Relaxed crystal structures

Ir2Te3Se3 (Pmn21), relaxed in r2SCAN+rVV10:
{"group": "Pmn2_1", "cell": {"a": 11.544, "b": 6.204, "c": 5.154}, "sites": [["Ir", "4b", 0.3306, 0.7434, 0], ["Te", "2a", 0, 0.1264, 0.1954], ["Te", "4b", 0.3417, 0.1311, 0.2093], ["Se", "2a", 0, 0.387, 0.7842], ["Se", "4b", 0.3334, 0.3758, 0.796]]}

Ir2Te3Se3 (R-3), relaxed in r2SCAN+rVV10:
{"group": "R-3", "cell": {"a": 13.326, "c": 7.631}, "sites": [["Ir", "3b", 0, 0, 0.5], ["Ir", "9d", 0.5, 0, 0.5], ["Se", "18f", 0.158, 0.0036, 0.318], ["Te", "18f", 0.0626, 0.7931, 0.1402]]}

RuTeSe (R-3), no spin, relaxed in r2SCAN+rVV10:
{"group": "R-3", "cell": {"a": 8.771, "c": 21.52}, "sites": [["Ru", "3a", 0, 0, 0], ["Ru", "3b", 0, 0, 0.5], ["Ru", "9e", 0.5, 0, 0], ["Ru", "9d", 0.5, 0, 0.5], ["Te", "18f", 0.7532, 0.008, 0.9362], ["Se", "18f", 0.9167, 0.3353, 0.8953], ["Te", "6c", 0, 0, 0.1921], ["Se", "6c", 0, 0, 0.3148]]}

Ir2Te3Se3 (P21), relaxed in r2SCAN+rVV10:
{"group": "P2_1", "cell": {"a": 8.841, "b": 6.229, "c": 13.987, "beta": 108.47}, "sites": [["Ir", "2a", 0.165, 0, 0.0811], ["Ir", "2a", 0.8403, 0.0015, 0.4168], ["Ir", "2a", 0.6765, -0.0112, 0.084], ["Ir", "2a", 0.3301, 0.011, 0.4164], ["Te", "2a", 0.3723, 0.8824, 0.9924], ["Te", "2a", 0.0389, 0.8736, 0.3258], ["Te", "2a", 0.6317, 0.1156, 0.509], ["Te", "2a", 0.9522, 0.1091, 0.9096], ["Te", "2a", 0.3905, 0.88, 0.2508], ["Te", "2a", 0.2837, 0.115, 0.5903], ["Se", "2a", 0.2863, 0.1297, 0.8386], ["Se", "2a", 0.9614, 0.1155, 0.1643], ["Se", "2a", 0.7078, 0.8702, 0.6629], ["Se", "2a", 0.7141, 0.8734, 0.9198], ["Se", "2a", 0.6352, 0.1196, 0.2489], ["Se", "2a", 0.0363, 0.8804, 0.5793]]}

Ir2Te3Se3 (Pmn21), no spin, relaxed in r2SCAN+rVV10:
{"group": "Pmn2_1", "cell": {"a": 11.52, "b": 5.161, "c": 6.206}, "sites": [["Ir", "4b", 0.3306, 0.7382, 0], ["Te", "2a", 0, 0.5748, 0.6314], ["Te", "4b", 0.3411, 0.9525, 0.3829], ["Se", "2a", 0, 0.9885, 0.3706], ["Se", "4b", 0.3343, 0.538, 0.6274]]}

Ir2Te3Se3 (Fdd2), relaxed in r2SCAN+rVV10:
{"group": "Fdd2", "cell": {"a": 10.318, "b": 12.451, "c": 22.921}, "sites": [["Ir", "8a", 0, 0, 0.663], ["Ir", "8a", 0, 0, 0.8368], ["Ir", "8a", 0, 0, 0.1705], ["Ir", "8a", 0, 0, 0.337], ["Te", "16b", 0.0967, 0.184, 0.0003], ["Te", "16b", 0.0982, 0.1941, 0.1742], ["Te", "16b", 0.0961, 0.1943, 0.8271], ["Se", "16b", 0.1094, 0.1853, 0.5035], ["Se", "16b", 0.1076, 0.1826, 0.6676], ["Se", "16b", 0.1092, 0.1826, 0.3377]]}

NbTe2Se2 (C2/c), relaxed in r2SCAN+rVV10:
{"group": "I2/a", "cell": {"a": 13.3, "b": 11.54, "c": 7.366, "beta": 95.87}, "sites": [["Nb", "8f", 0.1295, -0.0012, 0.0026], ["Te", "8f", 0.0011, 0.2006, 0.0388], ["Te", "8f", 0.272, 0.1162, 0.261], ["Se", "8f", 0.0137, 0.0388, 0.2739], ["Se", "8f", 0.2567, 0.886, 0.2347]]}
